Relaxed point defects in Y2C3N6 (R-3c)

Each is one defect in a periodic cell, named by the atoms that it adds and removes. Nearby atoms may have rearranged, and its site needn't be the most stable one. Unless it was free, the lattice is the bulk crystal's, which may come from another functional.

N in place of one Y atom (C18N37Y11, charge -4), loosely relaxed in r2SCAN:
66
Lattice="-3.2257 -1.8624 -9.9127 -9.6772 -5.5872 0 -9.6772 5.5872 0" pbc="T T T"
Y -12.867 -3.734 -9.899
Y -6.376 -0.074 -9.881
Y -6.394 -3.644 -9.797
N -11.57 -5.15 -8.733
N -18.754 -1.847 -8.663
N -11.516 1.422 -8.713
N -8.373 -4.179 -8.567
N -14.763 -4.051 -8.625
N -12.285 -1.851 -8.634
N -5.836 -1.836 -8.569
N -14.738 0.335 -8.596
N -8.317 0.492 -8.605
C -11.459 -5.46 -7.528
C -15.124 -3.897 -7.462
C -11.956 -1.786 -7.452
C -18.372 -1.64 -7.518
C -8.382 0.044 -7.461
C -11.801 1.44 -7.497
C -8.616 -3.942 -7.393
C -5.46 -1.483 -7.376
C -14.753 -0.057 -7.442
N -11.314 -5.758 -6.376
N -17.998 -1.397 -6.38
N -15.521 -3.765 -6.315
N -11.645 -1.699 -6.274
N -4.958 -1.427 -6.282
N -14.743 -0.463 -6.285
N -8.41 -0.397 -6.324
N -12.095 1.431 -6.332
N -8.867 -3.736 -6.214
Y -16.128 -1.891 -5.103
Y -9.66 -1.909 -5.101
N -4.586 -1.13 -5.077
Y -12.889 -0.085 -4.857
Y -19.326 -0.032 -4.899
Y -6.405 -0.043 -4.819
N -7.484 2.045 -3.856
N -14.186 -1.806 -3.757
N -17.195 -0.244 -3.783
N -10.278 -3.707 -3.662
N -7.824 -1.626 -3.744
N -10.912 -0.525 -3.665
N -10.471 4.165 -3.412
N -13.571 1.265 -3.296
N -5.667 0.188 -2.694
C -7.642 2.216 -2.66
C -14.177 -2.067 -2.559
C -7.783 -1.963 -2.574
C -16.908 -0.106 -2.604
C -10.631 -3.516 -2.506
C -10.558 -0.242 -2.529
C -13.87 1.828 -2.278
C -10.751 3.728 -2.332
C -4.712 0.075 -1.986
N -7.799 2.406 -1.452
N -14.186 -2.323 -1.36
N -7.793 -2.308 -1.398
N -16.606 0.011 -1.419
N -10.183 -0.005 -1.388
N -10.961 -3.283 -1.349
N -3.741 -0.004 -1.203
N -14.186 2.388 -1.218
N -11.025 3.266 -1.213
Y -6.426 -3.687 -0.104
Y -9.62 1.895 -0.097
Y -16.101 -1.86 -0.035

N in place of one Y atom (C18N37Y11, charge -6), relaxed in r2SCAN:
66
Lattice="-3.2257 -1.8624 -9.9127 -9.6772 -5.5872 0 -9.6772 5.5872 0" pbc="T T T"
Y -6.418 -0.096 -9.91
Y -12.906 -3.727 -9.788
Y -16.201 1.738 -9.765
N -11.648 1.549 -8.91
N -11.582 -5.194 -8.687
N -18.731 -1.899 -8.736
N -14.895 0.104 -8.736
N -8.467 -4.324 -8.59
N -5.869 -1.955 -8.578
N -12.27 -1.813 -8.561
N -8.34 0.435 -8.558
N -14.8 -4.181 -8.531
C -12.319 1.855 -7.894
C -18.283 -1.681 -7.607
C -11.573 -5.44 -7.456
C -8.766 -3.902 -7.465
C -11.861 -1.388 -7.477
C -14.883 -0.244 -7.548
C -15.143 -3.993 -7.372
C -5.64 -1.709 -7.38
C -8.394 0.071 -7.384
N -13.003 2.085 -6.939
N -17.863 -1.439 -6.497
N -9.058 -3.503 -6.367
N -11.464 -0.935 -6.418
N -14.833 -0.577 -6.39
N -11.552 -5.662 -6.281
N -15.512 -3.831 -6.222
N -5.441 -1.438 -6.226
N -8.413 -0.293 -6.224
Y -16.052 -1.877 -5.063
Y -9.794 -1.828 -5.072
Y -11.981 1.232 -5.049
Y -19.684 -1.024 -4.858
N -10.486 2.595 -4.86
Y -6.481 -0.058 -4.837
N -7.885 -1.521 -3.674
N -17.464 -0.586 -3.711
N -7.207 1.879 -3.741
N -10.508 -3.365 -3.604
N -14.29 -1.84 -3.633
N -10.91 -0.352 -3.612
N -13.615 1.658 -3.529
N -4.899 -0.229 -3.309
N -1.102 -0.514 -2.775
C -17.104 -0.324 -2.578
C -7.471 2.012 -2.562
C -14.219 -2.114 -2.464
C -7.859 -1.914 -2.519
C -10.577 -0.201 -2.46
C -10.755 -3.335 -2.427
C -13.952 1.989 -2.43
C -4.427 -0.154 -2.21
C -10.928 4.161 -2.014
N -7.862 -2.302 -1.359
N -16.717 -0.085 -1.431
N -7.726 2.177 -1.372
N -10.22 -0.078 -1.287
N -14.312 2.329 -1.282
N -10.993 -3.278 -1.207
N -14.177 -2.39 -1.249
N -11.117 3.255 -1.176
N -3.936 -0.086 -1.074
Y -16.187 1.804 -0.119
Y -9.723 1.851 -0.124
Y -6.436 3.668 -0.016

N in place of one Y atom (C18N37Y11, charge +3, atomic moments summing to 0.7 μB), loosely relaxed in r2SCAN:
66
Lattice="-3.2257 -1.8624 -9.9127 -9.6772 -5.5872 0 -9.6772 5.5872 0" pbc="T T T"
Y -6.519 -3.733 -9.57
N -18.814 -1.812 -8.683
N -12.188 -1.699 -8.689
N -11.584 1.494 -8.661
N -11.683 -5.427 -8.623
N -8.571 -4.12 -8.614
N -14.692 -4.022 -8.574
N -8.268 0.372 -8.633
N -14.689 0.495 -8.538
N -5.392 -1.711 -8.403
C -11.964 -5.838 -7.559
C -9.002 -4.006 -7.472
C -18.476 -1.637 -7.516
C -11.881 -1.587 -7.504
C -8.274 -0.118 -7.508
C -15.126 -3.891 -7.431
C -4.853 -1.369 -7.411
C -14.732 0.004 -7.411
C -11.758 1.536 -7.443
N -18.16 -1.427 -6.351
N -8.229 -0.619 -6.387
N -12.02 -6.125 -6.273
N -9.455 -3.914 -6.341
N -15.572 -3.82 -6.295
N -11.587 -1.443 -6.328
N -14.743 -0.473 -6.29
N -4.571 -1.089 -6.155
N -11.911 1.515 -6.237
N -3.418 -0.833 -5.604
Y -9.677 -1.965 -5.076
Y -16.207 -1.87 -5.134
Y -19.407 -0.104 -4.857
Y -12.909 -0.101 -4.826
Y -6.568 0.034 -4.84
N -14.302 -1.638 -3.72
N -7.801 -1.523 -3.664
N -17.449 -0.426 -3.722
N -7.235 1.901 -3.722
N -10.236 -3.783 -3.611
N -10.959 -0.61 -3.634
N -10.962 4.009 -3.593
N -13.507 1.586 -3.459
N -4.911 -0.083 -3.209
C -14.222 -1.962 -2.55
C -17.042 -0.215 -2.587
C -7.535 2.144 -2.558
C -10.558 -3.53 -2.461
C -7.764 -1.886 -2.497
C -10.642 -0.262 -2.51
C -13.748 1.978 -2.351
C -11.109 3.72 -2.431
C -4.331 -0.036 -2.15
N -16.612 -0.043 -1.451
N -14.179 -2.285 -1.362
N -10.304 0.044 -1.366
N -7.816 2.424 -1.4
N -10.872 -3.241 -1.307
N -7.763 -2.25 -1.323
N -14.003 2.395 -1.203
N -11.235 3.434 -1.235
N -3.76 0.032 -1.057
Y -16.024 1.83 -0.255
Y -9.727 1.924 -0.162
Y -12.779 -3.492 -0.068
Y -16.053 -1.848 -0.012
Y -9.624 -1.704 -0.014

N in place of one Y atom (C18N37Y11, charge -3, atomic moments summing to 0.7 μB), loosely relaxed in r2SCAN:
66
Lattice="-3.2257 -1.8624 -9.9127 -9.6772 -5.5872 0 -9.6772 5.5872 0" pbc="T T T"
Y -12.856 -3.726 -9.897
Y -6.405 -3.694 -9.817
N -11.553 -5.135 -8.718
N -18.754 -1.837 -8.663
N -11.53 1.429 -8.715
N -8.36 -4.174 -8.569
N -14.761 -4.109 -8.602
N -12.31 -1.846 -8.632
N -14.732 0.381 -8.583
N -8.317 0.497 -8.599
N -5.859 -1.786 -8.513
C -11.473 -5.428 -7.506
C -11.958 -1.767 -7.458
C -18.379 -1.64 -7.513
C -8.362 0.048 -7.456
C -11.827 1.462 -7.501
C -15.107 -3.95 -7.438
C -8.611 -3.942 -7.394
C -14.749 -0.047 -7.44
C -5.51 -1.565 -7.33
N -18.01 -1.409 -6.37
N -11.368 -5.711 -6.343
N -15.483 -3.819 -6.281
N -11.627 -1.663 -6.288
N -4.917 -1.584 -6.256
N -14.738 -0.487 -6.297
N -8.367 -0.396 -6.317
N -12.133 1.467 -6.339
N -8.867 -3.738 -6.216
Y -16.12 -1.891 -5.104
Y -9.664 -1.904 -5.097
N -4.549 -1.279 -5.077
Y -12.887 -0.071 -4.873
Y -19.34 -0.022 -4.896
Y -6.442 -0.015 -4.815
N -7.452 1.991 -3.864
N -14.182 -1.789 -3.754
N -17.212 -0.277 -3.773
N -10.259 -3.695 -3.653
N -7.795 -1.595 -3.747
N -10.913 -0.503 -3.672
N -10.52 4.184 -3.423
N -13.633 1.31 -3.342
N -5.54 0.169 -2.784
C -7.623 2.179 -2.667
C -14.178 -2.052 -2.559
C -7.767 -1.939 -2.575
C -16.924 -0.116 -2.596
C -10.624 -3.504 -2.502
C -10.564 -0.235 -2.531
C -13.897 1.855 -2.307
C -10.778 3.741 -2.341
C -4.635 0.066 -2.013
N -7.789 2.388 -1.468
N -14.196 -2.311 -1.358
N -7.787 -2.29 -1.403
N -16.624 0.021 -1.413
N -10.193 -0.01 -1.386
N -10.968 -3.271 -1.348
N -3.716 0 -1.171
N -14.183 2.404 -1.229
N -11.035 3.275 -1.218
Y -6.43 -3.685 -0.105
Y -9.641 1.895 -0.1
Y -12.857 -3.725 -0.025
Y -16.118 -1.849 -0.03

N in place of one Y atom (C18N37Y11, charge -5, atomic moments summing to 0.6 μB), loosely relaxed in r2SCAN:
66
Lattice="-3.2257 -1.8624 -9.9127 -9.6772 -5.5872 0 -9.6772 5.5872 0" pbc="T T T"
Y -6.418 -0.098 -9.888
Y -12.903 -3.801 -9.758
Y -16.206 1.768 -9.769
N -11.594 1.46 -8.874
N -18.658 -1.939 -8.795
N -14.869 0.169 -8.652
N -11.567 -5.241 -8.608
N -8.456 -4.333 -8.577
N -8.371 0.434 -8.597
N -14.819 -4.202 -8.498
N -5.91 -1.95 -8.529
N -12.315 -1.862 -8.54
C -12.202 1.836 -7.842
C -18.155 -1.827 -7.678
C -11.306 -5.655 -7.458
C -8.774 -3.749 -7.527
C -11.965 -1.511 -7.414
C -14.781 -0.027 -7.445
C -8.442 0.155 -7.398
C -15.042 -3.952 -7.321
C -5.723 -1.672 -7.332
N -12.829 2.155 -6.87
N -17.681 -1.699 -6.565
N -9.078 -3.18 -6.513
N -11.014 -6.056 -6.366
N -11.64 -1.125 -6.305
N -5.562 -1.365 -6.178
N -14.653 -0.218 -6.249
N -8.481 -0.116 -6.213
N -15.28 -3.718 -6.147
Y -15.859 -1.73 -5.081
Y -9.796 -1.711 -5.011
Y -12.58 0.759 -5.043
Y -19.462 -1.601 -4.879
N -10.811 2.092 -4.943
Y -6.548 0.109 -4.841
N -7.502 2.149 -3.918
N -17.374 -0.527 -3.787
N -14.085 -1.691 -3.662
N -7.928 -1.294 -3.571
N -14.084 1.606 -3.593
N -10.372 -3.325 -3.549
N -11.108 -0.335 -3.522
N -5.047 0.127 -3.234
N -10.661 4.816 -2.983
C -7.658 2.163 -2.702
C -17.064 -0.28 -2.634
C -14.117 -2.057 -2.508
C -7.861 -1.78 -2.452
C -14.167 1.973 -2.454
C -10.674 -3.362 -2.387
C -10.713 -0.217 -2.384
C -4.456 0.009 -2.197
C -10.873 4.034 -2.097
N -16.724 -0.063 -1.465
N -7.814 2.209 -1.487
N -14.178 -2.42 -1.323
N -7.829 -2.259 -1.324
N -14.29 2.342 -1.27
N -10.966 -3.363 -1.172
N -10.288 -0.126 -1.228
N -11.099 3.243 -1.159
N -3.851 -0.09 -1.121
Y -16.166 1.809 -0.107
Y -9.72 1.812 -0.093
Y -6.443 3.653 -0.095

Y in place of one N atom (C18N35Y13, charge -4), loosely relaxed in r2SCAN:
66
Lattice="-3.2257 -1.8624 -9.9127 -9.6772 -5.5872 0 -9.6772 5.5872 0" pbc="T T T"
Y -6.436 -3.611 -9.853
N -11.836 -5.462 -8.942
N -5.656 -1.654 -8.76
N -14.857 -4.025 -8.706
N -8.268 0.489 -8.745
N -11.646 1.711 -8.695
N -12.279 -1.666 -8.577
N -14.815 0.498 -8.599
N -18.76 -1.803 -8.53
N -8.385 -4.157 -8.326
C -11.869 -5.805 -7.738
C -8.305 0.041 -7.586
C -15.188 -3.939 -7.527
C -5.433 -1.602 -7.544
C -14.847 0.027 -7.468
C -11.984 1.764 -7.517
C -11.938 -1.659 -7.396
C -18.467 -1.704 -7.332
C -8.753 -4.018 -7.145
N -11.871 -6.138 -6.576
N -8.315 -0.404 -6.45
N -15.533 -3.868 -6.352
N -5.224 -1.546 -6.342
N -14.836 -0.439 -6.339
N -12.35 1.788 -6.348
N -18.181 -1.589 -6.155
N -11.627 -1.616 -6.198
N -9.127 -3.901 -5.98
Y -16.136 -1.916 -5.049
Y -6.566 -0.114 -4.991
Y -12.903 -0.046 -4.978
Y -12.825 3.701 -4.984
Y -9.995 -2.297 -4.399
Y -19.207 -0.15 -4.202
N -13.977 -1.776 -3.873
N -4.597 -0.483 -3.677
N -11.022 -0.229 -3.692
N -13.68 1.755 -3.652
N -7.863 -1.505 -3.626
N -16.912 -0.574 -3.568
N -7.056 1.778 -3.649
N -11.179 3.815 -3.56
N -10.452 -4.017 -3.016
C -14.112 -1.957 -2.674
C -4.217 -0.208 -2.545
C -17.429 -0.09 -2.477
C -10.692 0 -2.535
C -13.91 2.029 -2.482
C -7.405 2.057 -2.507
C -7.667 -1.754 -2.43
C -10.647 4.166 -2.419
C -10.561 -3.167 -1.885
N -14.269 -2.156 -1.471
N -3.831 0.047 -1.407
N -10.348 0.245 -1.385
N -7.741 2.356 -1.364
N -14.14 2.325 -1.306
N -7.504 -1.991 -1.244
N -16.887 0.115 -1.243
Y -9.606 -5.251 -1.077
N -10.909 3.748 -1.146
Y -12.808 -3.562 -0.311
Y -9.798 -1.83 -0.237
Y -9.72 2.045 -0.119
Y -6.44 -3.701 -0.004
Y -16.087 -1.723 -0.027
